Relaxed structures: VMoSb4

In VMoSb4, one Mo atom in 6 was replaced by Nb, W or Re. All runs used one cell of 36 atoms, in which the atoms and the lattice relaxed.

VMoSb4 (Cm), relaxed in PBEsol:
{"group": "Cm", "cell": {"a": 10.001, "b": 3.565, "c": 8.032, "beta": 120.41}, "sites": [["Mo", "2a", 0.1964, 0.5, 0.6159], ["Sb", "2a", 0.193, 0.5, 0.2596], ["Sb", "2a", 0.2545, 0, 0.9213], ["Sb", "2a", 0.4448, 0, 0.6988], ["Sb", "2a", 0.4987, 0.5, 0.3433], ["V", "2a", 0.4993, 0.5, 0.9969]]}

VMoSb4 (Cm), relaxed in HSE06:
{"group": "Cm", "cell": {"a": 9.987, "b": 3.576, "c": 8.04, "beta": 120.53}, "sites": [["Mo", "2a", 0.1945, 0.5, 0.6146], ["Sb", "2a", 0.193, 0.5, 0.2601], ["Sb", "2a", 0.2553, 0, 0.92], ["Sb", "2a", 0.4452, 0, 0.7012], ["Sb", "2a", 0.4979, 0.5, 0.3422], ["V", "2a", 0.0008, 0, 0.9977]]}

VMoSb4 (Cm), relaxed in HSE12s:
{"group": "Cm", "cell": {"a": 9.968, "b": 3.57, "c": 8.032, "beta": 120.54}, "sites": [["Mo", "2a", 0.1942, 0.5, 0.6145], ["Sb", "2a", 0.1928, 0.5, 0.2601], ["Sb", "2a", 0.2558, 0, 0.9196], ["Sb", "2a", 0.4452, 0, 0.7017], ["Sb", "2a", 0.4978, 0.5, 0.3423], ["V", "2a", 0.0009, 0, 0.9976]]}

Nb substituting for Mo in VMoSb4 (Cm), 1 in 6, relaxed in r2SCAN:
36
Lattice="0.9203 5.4444 6.9981 0.9203 -5.4444 6.9981 10.0716 0 -0.014" pbc="T T T"
V 10.052 0 0
Sb 7.179 0 0.57
Sb 4.38 0 2.08
Mo 6.518 -1.822 2.683
Nb 1.472 0 2.674
Mo 6.518 1.822 2.683
Sb 2.349 -1.825 4.61
Sb 7.375 0 4.59
Sb 2.349 1.825 4.61
Sb 10.127 -3.63 5.165
Sb 5.091 -1.819 5.168
Sb 10.113 0 5.178
Sb 5.091 1.819 5.168
Sb 10.127 3.63 5.165
V 5.958 -3.625 7.003
V 10.978 -1.819 7.007
V 5.938 0 7.005
V 10.978 1.819 7.007
V 5.958 3.625 7.003
Sb 3.061 -3.599 7.559
Sb 8.084 -1.814 7.561
Sb 3.052 0 7.573
Sb 8.084 1.814 7.561
Sb 3.061 3.599 7.559
Sb 10.303 -3.607 9.067
Sb 5.283 -1.816 9.077
Sb 10.322 0 9.072
Sb 5.283 1.816 9.077
Sb 10.303 3.607 9.067
Mo 2.402 -1.803 9.695
Mo 7.434 0 9.679
Mo 2.402 1.803 9.695
Sb 8.301 -1.813 11.582
Sb 3.265 0 11.6
Sb 8.301 1.813 11.582
Sb 6.013 0 12.174

Nb substituting for Mo in VMoSb4 (Cm), 1 in 6, relaxed in PBEsol:
36
Lattice="0.9291 5.3539 6.9414 0.9291 -5.3539 6.9414 10.0221 0 0.0054" pbc="T T T"
V 10.004 0 0.026
Sb 7.154 0 0.555
Sb 4.354 0 2.097
Nb 1.469 0 2.648
Mo 6.489 -1.793 2.666
Mo 6.489 1.793 2.666
Sb 2.352 -1.795 4.575
Sb 7.355 0 4.563
Sb 2.352 1.795 4.575
Sb 10.08 -3.568 5.144
Sb 5.07 -1.79 5.137
Sb 5.07 1.79 5.137
Sb 10.08 3.568 5.144
Sb 10.069 0 5.154
V 5.944 -3.566 6.964
V 10.941 -1.79 6.975
V 5.925 0 6.961
V 10.941 1.79 6.975
V 5.944 3.566 6.964
Sb 3.071 -3.541 7.476
Sb 8.07 -1.783 7.49
Sb 3.062 0 7.49
Sb 8.07 1.783 7.49
Sb 3.071 3.541 7.476
Sb 10.26 -3.548 9.034
Sb 5.264 -1.785 9.036
Sb 10.278 0 9.039
Sb 5.264 1.785 9.036
Sb 10.26 3.548 9.034
Mo 2.405 -1.776 9.612
Mo 7.411 0 9.608
Mo 2.405 1.776 9.612
Sb 8.288 -1.782 11.501
Sb 3.275 0 11.509
Sb 8.288 1.782 11.501
Sb 5.999 0 12.087

Nb substituting for Mo in VMoSb4 (Cm), 1 in 6, relaxed in HSE06:
36
Lattice="0.917 5.3797 6.9355 0.917 -5.3797 6.9355 10.001 0 -0.0092" pbc="T T T"
V 9.985 0 0.002
Sb 7.133 0 0.556
Sb 4.344 0 2.075
Mo 6.479 -1.793 2.668
Nb 1.468 0 2.66
Mo 6.479 1.793 2.668
Sb 2.342 -1.804 4.578
Sb 7.334 0 4.564
Sb 2.342 1.804 4.578
Sb 10.055 -3.588 5.122
Sb 5.053 -1.797 5.131
Sb 10.041 0 5.146
Sb 5.053 1.797 5.131
Sb 10.055 3.588 5.122
V 5.916 -3.589 6.938
V 5.916 3.589 6.938
V 10.897 -1.803 6.952
V 5.894 0 6.956
V 10.897 1.803 6.952
Sb 3.045 -3.568 7.475
Sb 8.027 -1.807 7.48
Sb 3.025 0 7.492
Sb 8.027 1.807 7.48
Sb 3.045 3.568 7.475
Sb 10.232 -3.572 9.002
Sb 5.245 -1.808 9.004
Sb 10.25 0 8.996
Sb 5.245 1.808 9.004
Sb 10.232 3.572 9.002
Mo 2.396 -1.786 9.606
Mo 7.391 0 9.584
Mo 2.396 1.786 9.606
Sb 8.255 -1.79 11.479
Sb 3.255 0 11.492
Sb 8.255 1.79 11.479
Sb 5.972 0 12.061

Nb substituting for Mo in VMoSb4 (Cm), 1 in 6, relaxed in HSE12s:
36
Lattice="0.9085 5.3792 6.9262 0.9085 -5.3792 6.9262 9.9747 0 -0.018" pbc="T T T"
V 9.951 0 0.003
Sb 7.104 0 0.553
Sb 4.333 0 2.053
Nb 1.454 0 2.636
Mo 6.46 -1.806 2.651
Mo 6.46 1.806 2.651
Sb 7.309 0 4.536
Sb 2.33 -1.803 4.56
Sb 2.33 1.803 4.56
Sb 10.03 -3.587 5.114
Sb 5.038 -1.796 5.115
Sb 10.01 0 5.123
Sb 5.038 1.796 5.115
Sb 10.03 3.587 5.114
V 5.894 -3.577 6.932
V 10.864 -1.792 6.932
V 5.872 0 6.93
V 10.864 1.792 6.932
V 5.894 3.577 6.932
Sb 3.021 -3.546 7.47
Sb 7.995 -1.786 7.467
Sb 3.016 0 7.477
Sb 7.995 1.786 7.467
Sb 3.021 3.546 7.47
Sb 10.198 -3.551 8.974
Sb 5.225 -1.79 8.988
Sb 10.215 0 8.987
Sb 5.225 1.79 8.988
Sb 10.198 3.551 8.974
Mo 2.385 -1.767 9.598
Mo 7.369 0 9.584
Mo 2.385 1.767 9.598
Sb 8.226 -1.793 11.466
Sb 3.242 0 11.488
Sb 8.226 1.793 11.466
Sb 5.952 0 12.054

W substituting for Mo in VMoSb4 (Cm), 1 in 6, relaxed in r2SCAN:
36
Lattice="0.9177 5.4413 6.9762 0.9177 -5.4413 6.9762 10.0497 0 -0.0148" pbc="T T T"
V 10.039 0 0.011
Sb 7.16 0 0.565
Sb 4.35 0 2.069
Mo 6.504 -1.816 2.678
W 1.475 0 2.669
Mo 6.504 1.816 2.678
Sb 2.338 -1.816 4.576
Sb 7.361 0 4.573
Sb 2.338 1.816 4.576
Sb 10.099 0 5.142
Sb 10.1 -3.629 5.15
Sb 5.077 -1.814 5.153
Sb 5.077 1.814 5.153
Sb 10.1 3.629 5.15
V 5.932 -3.626 6.987
V 10.96 -1.816 6.976
V 5.933 0 6.982
V 10.96 1.816 6.976
V 5.932 3.626 6.987
Sb 3.054 -3.618 7.547
Sb 8.073 -1.812 7.536
Sb 3.051 0 7.546
Sb 8.073 1.812 7.536
Sb 3.054 3.618 7.547
Sb 10.294 -3.619 9.044
Sb 5.27 -1.81 9.049
Sb 10.294 0 9.037
Sb 5.27 1.81 9.049
Sb 10.294 3.619 9.044
Mo 2.396 -1.807 9.663
Mo 7.42 0 9.655
Mo 2.396 1.807 9.663
Sb 8.277 -1.812 11.551
Sb 3.252 0 11.564
Sb 8.277 1.812 11.551
Sb 5.992 0 12.134

W substituting for Mo in VMoSb4 (Cm), 1 in 6, relaxed in PBEsol:
36
Lattice="0.9281 5.3554 6.925 0.9281 -5.3554 6.925 10.0009 0 0.0067" pbc="T T T"
V 9.994 0 0.038
Sb 7.137 0 0.552
Sb 4.326 0 2.086
W 1.47 0 2.644
Mo 6.474 -1.788 2.663
Mo 6.474 1.788 2.663
Sb 2.342 -1.788 4.545
Sb 2.342 1.788 4.545
Sb 7.34 0 4.55
Sb 10.056 -3.572 5.137
Sb 5.058 -1.785 5.129
Sb 10.055 0 5.13
Sb 5.058 1.785 5.129
Sb 10.056 3.572 5.137
V 5.924 0 6.946
V 5.923 -3.569 6.952
V 10.926 -1.788 6.952
V 10.926 1.788 6.952
V 5.923 3.569 6.952
Sb 3.066 -3.559 7.471
Sb 8.06 -1.783 7.473
Sb 3.063 0 7.471
Sb 8.06 1.783 7.473
Sb 3.066 3.559 7.471
Sb 10.253 -3.56 9.019
Sb 5.254 -1.782 9.015
Sb 10.254 0 9.015
Sb 5.254 1.782 9.015
Sb 10.253 3.56 9.019
Mo 2.4 -1.78 9.588
Mo 7.399 0 9.591
Mo 2.4 1.78 9.588
Sb 8.267 -1.783 11.479
Sb 3.266 0 11.48
Sb 8.267 1.783 11.479
Sb 5.983 0 12.059

W substituting for Mo in VMoSb4 (Cm), 1 in 6, relaxed in HSE06:
36
Lattice="0.915 5.3703 6.921 0.915 -5.3703 6.921 9.9869 0 -0.0103" pbc="T T T"
V 9.969 0 0.015
Sb 7.113 0 0.549
Sb 4.323 0 2.059
W 1.474 0 2.649
Mo 6.474 -1.792 2.661
Mo 6.474 1.792 2.661
Sb 2.334 -1.793 4.549
Sb 7.326 0 4.545
Sb 2.334 1.793 4.549
Sb 10.036 -3.582 5.113
Sb 5.043 -1.789 5.114
Sb 10.033 0 5.108
Sb 5.043 1.789 5.114
Sb 10.036 3.582 5.113
V 5.889 -3.578 6.933
V 10.887 -1.792 6.926
V 5.891 0 6.93
V 10.887 1.792 6.926
V 5.889 3.578 6.933
Sb 3.036 -3.568 7.472
Sb 8.022 -1.788 7.465
Sb 3.033 0 7.474
Sb 8.022 1.788 7.465
Sb 3.036 3.568 7.472
Sb 10.229 -3.569 8.982
Sb 5.238 -1.787 8.986
Sb 10.231 0 8.977
Sb 5.238 1.787 8.986
Sb 10.229 3.569 8.982
Mo 2.396 -1.783 9.591
Mo 7.387 0 9.584
Mo 2.396 1.783 9.591
Sb 8.24 -1.788 11.469
Sb 3.246 0 11.478
Sb 8.24 1.788 11.469
Sb 5.956 0 12.04

W substituting for Mo in VMoSb4 (Cm), 1 in 6, relaxed in HSE12s:
36
Lattice="0.9105 5.3631 6.9115 0.9105 -5.3631 6.9115 9.9699 0 -0.0145" pbc="T T T"
V 9.949 0 0.015
Sb 7.094 0 0.549
Sb 4.316 0 2.05
W 1.47 0 2.641
Mo 6.464 -1.791 2.654
Mo 6.464 1.791 2.654
Sb 2.33 -1.79 4.541
Sb 7.313 0 4.534
Sb 2.33 1.79 4.541
Sb 10.019 -3.577 5.103
Sb 5.035 -1.787 5.104
Sb 10.015 0 5.094
Sb 5.035 1.787 5.104
Sb 10.019 3.577 5.103
V 5.875 -3.572 6.923
V 10.864 -1.788 6.911
V 5.876 0 6.917
V 10.864 1.788 6.911
V 5.875 3.572 6.923
Sb 3.022 -3.558 7.463
Sb 7.999 -1.784 7.454
Sb 3.02 0 7.465
Sb 7.999 1.784 7.454
Sb 3.022 3.558 7.463
Sb 10.209 -3.56 8.963
Sb 5.227 -1.783 8.969
Sb 10.212 0 8.959
Sb 5.227 1.783 8.969
Sb 10.209 3.56 8.963
Mo 2.39 -1.779 9.579
Mo 7.372 0 9.57
Mo 2.39 1.779 9.579
Sb 8.222 -1.786 11.451
Sb 3.238 0 11.464
Sb 8.222 1.786 11.451
Sb 5.944 0 12.022

Re substituting for Mo in VMoSb4 (Cm), 1 in 6, relaxed in r2SCAN:
36
Lattice="0.9203 5.4308 6.9782 0.9203 -5.4308 6.9782 10.0413 0 -0.0098" pbc="T T T"
V 0.014 0 0.024
Sb 7.147 0 0.569
Sb 4.34 0 2.065
Mo 6.496 -1.807 2.687
Re 1.482 0 2.715
Mo 6.496 1.807 2.687
Sb 2.33 -1.812 4.572
Sb 7.356 0 4.578
Sb 2.33 1.812 4.572
Sb 10.092 -3.628 5.153
Sb 5.069 -1.806 5.16
Sb 10.094 0 5.156
Sb 5.069 1.806 5.16
Sb 10.092 3.628 5.153
V 5.922 -3.623 6.991
V 10.959 -1.805 6.976
V 5.936 0 6.99
V 10.959 1.805 6.976
V 5.922 3.623 6.991
Sb 8.077 -1.812 7.547
Sb 3.06 0 7.543
Sb 8.077 1.812 7.547
Sb 3.051 -3.637 7.554
Sb 3.051 3.637 7.554
Sb 10.299 -3.63 9.047
Sb 10.283 0 9.042
Sb 10.299 3.63 9.047
Sb 5.27 -1.805 9.051
Sb 5.27 1.805 9.051
Mo 2.395 -1.798 9.66
Mo 7.424 0 9.662
Mo 2.395 1.798 9.66
Sb 8.275 -1.811 11.559
Sb 3.259 0 11.559
Sb 8.275 1.811 11.559
Sb 5.994 0 12.132

Re substituting for Mo in VMoSb4 (Cm), 1 in 6, relaxed in PBEsol:
36
Lattice="0.9321 5.3424 6.932 0.9321 -5.3424 6.932 9.9897 0 0.014" pbc="T T T"
V 0.022 0 0.031
Sb 7.123 0 0.559
Sb 4.315 0 2.083
Mo 6.462 -1.779 2.676
Re 1.464 0 2.685
Mo 6.462 1.779 2.676
Sb 2.334 -1.783 4.543
Sb 2.334 1.783 4.543
Sb 7.334 0 4.558
Sb 10.047 -3.569 5.148
Sb 5.05 -1.776 5.14
Sb 10.048 0 5.149
Sb 5.05 1.776 5.14
Sb 10.047 3.569 5.148
V 0.939 -1.774 6.943
V 0.939 1.774 6.943
V 5.915 -3.562 6.96
V 5.932 0 6.959
V 5.915 3.562 6.96
Sb 3.065 -3.571 7.483
Sb 8.063 -1.781 7.489
Sb 3.074 0 7.477
Sb 8.063 1.781 7.489
Sb 3.065 3.571 7.483
Sb 10.256 -3.565 9.033
Sb 5.254 -1.775 9.025
Sb 10.242 0 9.028
Sb 5.254 1.775 9.025
Sb 10.256 3.565 9.033
Mo 2.397 -1.768 9.595
Mo 7.399 0 9.607
Mo 2.397 1.768 9.595
Sb 8.265 -1.781 11.496
Sb 3.275 0 11.486
Sb 8.265 1.781 11.496
Sb 5.986 0 12.07

Re substituting for Mo in VMoSb4 (Cm), 1 in 6, relaxed in HSE06:
36
Lattice="0.9142 5.3469 6.933 0.9142 -5.3469 6.933 9.9825 0 -0.0108" pbc="T T T"
Sb 7.098 0 0.546
Sb 4.311 0 2.055
Mo 6.466 -1.775 2.674
Re 1.489 0 2.728
Mo 6.466 1.775 2.674
Sb 2.33 -1.781 4.57
Sb 7.32 0 4.56
Sb 2.33 1.781 4.57
Sb 10.026 -3.567 5.106
Sb 5.036 -1.777 5.127
Sb 10.022 0 5.132
Sb 5.036 1.777 5.127
Sb 10.026 3.567 5.106
V 5.879 -3.57 6.938
V 10.881 -1.781 6.936
V 10.881 1.781 6.936
V 5.879 3.57 6.938
V 5.891 0 6.951
Sb 3.024 -3.599 7.483
Sb 8.028 -1.786 7.487
Sb 3.038 0 7.489
Sb 8.028 1.786 7.487
Sb 3.024 3.599 7.483
Sb 10.232 -3.593 8.983
Sb 5.237 -1.784 8.998
Sb 10.228 0 9
Sb 5.237 1.784 8.998
Sb 10.232 3.593 8.983
Mo 2.395 -1.797 9.6
Mo 7.394 0 9.599
Mo 2.395 1.797 9.6
Sb 8.235 -1.785 11.487
Sb 3.248 0 11.475
Sb 8.235 1.785 11.487
Sb 5.951 0 12.042
V 1.831 0 13.863

Re substituting for Mo in VMoSb4 (Cm), 1 in 6, relaxed in HSE12s:
36
Lattice="0.9104 5.3385 6.9237 0.9104 -5.3385 6.9237 9.9687 0 -0.0145" pbc="T T T"
Sb 7.08 0 0.545
Sb 4.306 0 2.049
Mo 6.457 -1.771 2.669
Re 1.495 0 2.73
Mo 6.457 1.771 2.669
Sb 2.327 -1.778 4.566
Sb 7.31 0 4.553
Sb 2.327 1.778 4.566
Sb 10.011 -3.56 5.092
Sb 5.03 -1.774 5.119
Sb 10.007 0 5.12
Sb 5.03 1.774 5.119
Sb 10.011 3.56 5.092
V 5.866 -3.567 6.927
V 10.859 -1.781 6.924
V 5.879 0 6.943
V 10.859 1.781 6.924
V 5.866 3.567 6.927
Sb 3.009 -3.599 7.475
Sb 8.009 -1.785 7.477
Sb 3.027 0 7.481
Sb 8.009 1.785 7.477
Sb 3.009 3.599 7.475
Sb 10.218 -3.592 8.963
Sb 5.229 -1.782 8.982
Sb 10.214 0 8.983
Sb 5.229 1.782 8.982
Sb 10.218 3.592 8.963
Mo 2.392 -1.798 9.585
Mo 7.385 0 9.582
Mo 2.392 1.798 9.585
Sb 8.221 -1.782 11.468
Sb 3.24 0 11.458
Sb 8.221 1.782 11.468
Sb 5.941 0 12.021
V 11.787 0 13.827
